Relaxed point defects in Sn3GeO8 (Immm)

Each is one defect in a periodic cell, named by the atoms that it adds and removes. Nearby atoms may have rearranged, and its site needn't be the most stable one. Unless it was free, the lattice is the bulk crystal's, which may come from another functional.

One interstitial Mg atom (Ge8MgO64Sn24, charge +2), loosely relaxed in r2SCAN:
97
Lattice="6.2383 6.609 -6.6272 6.2383 6.609 6.6272 6.2383 -6.609 -6.6272" pbc="T T T"
Sn 10.91 0.015 -9.953
Sn 9.338 -3.258 -9.911
O 9.333 1.286 -9.904
O 12.505 1.308 -9.884
Ge 12.494 3.193 -9.892
Sn 9.321 3.264 -9.847
O 11.032 3.302 -8.695
O 13.915 3.374 -8.688
O 7.916 -0.06 -7.891
O 10.811 0 -7.878
O 6.322 -4.649 -6.668
O 6.261 2.027 -6.65
O 9.344 1.963 -6.656
O 12.497 2.009 -6.653
Sn 7.78 -3.24 -6.598
O 9.363 -1.951 -6.604
Ge 9.372 0.004 -6.629
Sn 12.471 0.01 -6.631
Sn 7.806 3.336 -6.599
Sn 10.922 3.292 -6.613
Sn 14.017 3.356 -6.618
O 6.224 4.598 -6.59
O 12.447 4.625 -6.606
O 9.379 4.654 -6.607
O 15.612 4.651 -6.617
Sn 6.256 6.57 -6.645
Ge 9.344 6.626 -6.585
Sn 12.489 6.627 -6.584
Ge 15.583 6.563 -6.646
O 6.081 -2.006 -6.459
O 7.891 -0.007 -5.407
O 10.813 0.036 -5.386
O 7.895 6.596 -5.374
O 14.152 6.588 -5.382
O 10.806 6.654 -5.365
O 17.056 6.659 -5.4
Mg 4.673 -1.648 -4.964
O 4.768 -3.497 -4.563
O 11.024 3.267 -4.564
O 13.937 3.324 -4.555
O 7.665 -3.299 -4.533
O 4.776 3.264 -4.529
O 7.679 3.335 -4.547
O 3.274 -1.292 -3.469
O 6.096 -1.284 -3.473
O 9.367 -1.306 -3.336
Sn 7.792 -0.043 -3.336
Sn 10.913 0.024 -3.326
O 9.329 1.296 -3.308
O 12.508 1.336 -3.309
O 6.322 1.414 -3.252
Sn 9.341 3.295 -3.345
Ge 12.486 3.296 -3.345
Ge 6.248 3.359 -3.283
O 6.221 5.271 -3.311
O 9.384 5.296 -3.322
O 12.452 5.269 -3.324
O 15.607 5.323 -3.339
Sn 7.817 6.565 -3.311
Sn 10.907 6.63 -3.316
Sn 14.026 6.587 -3.329
O 9.334 7.915 -3.276
O 12.486 7.958 -3.273
Sn 9.361 9.913 -3.297
Ge 12.459 9.918 -3.3
Sn 4.687 0.289 -3.143
O 4.778 3.271 -2.051
O 11.023 3.286 -2.122
O 11.02 9.923 -2.05
O 7.721 3.395 -2.038
O 13.895 3.391 -2.043
O 13.915 9.981 -2.038
O 1.697 -0.078 -1.26
O 7.872 -0.082 -1.263
O 4.57 0.029 -1.18
O 10.815 0.043 -1.25
O 7.916 6.548 -1.24
O 10.801 6.619 -1.234
Sn 10.908 3.024 -0.158
Sn 12.511 6.657 -0.079
O 9.271 1.901 -0.05
O 3.085 1.977 0.009
O 6.264 2.018 0.009
Sn 4.679 3.289 0.025
Sn 7.801 3.357 0.035
O 6.225 4.62 0.034
Ge 9.338 6.727 -0.038
O 9.327 8.613 -0.046
Sn 10.921 9.906 0.024
O 9.497 4.6 0.173
O 7.928 6.612 1.231
O 10.825 6.81 1.262
O 4.78 3.279 2.085
O 7.703 3.319 2.106
O 6.23 5.265 3.302
Sn 7.814 6.554 3.297
O 9.272 7.962 3.366
